Crystal record: Rb2Au2Se3S (Amm2)

Rb2Au2Se3S was modelled from RbAuS2 (P4/mbm; itself a constructed crystal) by replacing 75% of the S by Se in an ordered pattern.

We optimised the atoms and lattice with plane-wave r2SCAN in our DFT code, keeping the symmetry. We then ran the hybrid HSE06 (our DFT code) on the result. For comparison we relaxed it with PBEsol (our DFT code).

Computing times, on virtual CPUs of a shared AMD EPYC server
Method | k-points | One run
r2SCAN (our DFT code) | 4×4×8 | 81 s on 1 CPU
PBEsol (our DFT code) | 4×4×8 | 51 s on 1 CPU
r2SCAN+rVV10 (VASP) | 4×4×8 | not given
mTASK (VASP) | 4×4×8 | not given
HSE06 (our DFT code) | 2×2×4 | 58 s on 1 CPU
One run is the wall time to compute the 8-atom cell from scratch, at fixed geometry with those k-points, plus any analysis of its bands, orbitals and charges, which differs between methods.

The formation energy's elemental references include the S8 molecule.

The crystal is orthorhombic (Amm2). Its primitive cell in JSON:
{"lattice_angstrom": [[7.9745, -0.0742, 0.0], [-0.0742, 7.9745, 0.0], [0.0, 0.0, 3.6749]], "species": ["Se", "Se", "Se", "S", "Rb", "Rb", "Au", "Au"], "fractional": [[0.1529, 0.6466, 0.5], [0.8534, 0.3471, 0.5], [0.3544, 0.1456, 0.5], [0.6364, 0.8636, 0.5], [0.9873, 0.9897, 0.0], [0.5103, 0.5127, 0.0], [0.0043, 0.4957, 0.0], [0.501, 0.999, 0.0]]}

Property | r2SCAN | HSE06 | PBEsol
Band gap (eV) | 1.19 | 1.87 | 0.94
Formation energy (eV/atom) | −0.715 | n/a | −0.582
Volume per atom (Å³) | 29.21 | n/a | 28.24
Mean static permittivity | 9.0 | n/a | n/a
Bulk modulus (GPa) | n/a | n/a | 23
Harmonic-mean electron mass (m_e) | 0.673 | n/a | 0.641

In r2SCAN the gap is indirect; the valence edge is mainly Se p; the conduction edge is mainly Se p, S p and Au d.

At 0 K, r2SCAN finds no imaginary vibration at the zone centre, though PBEsol finds a vibration that is very soft or unstable. Its r2SCAN energy of mixing from RbAuS2 and RbAuSe2 in the P4/mbm structure is +4 meV/atom.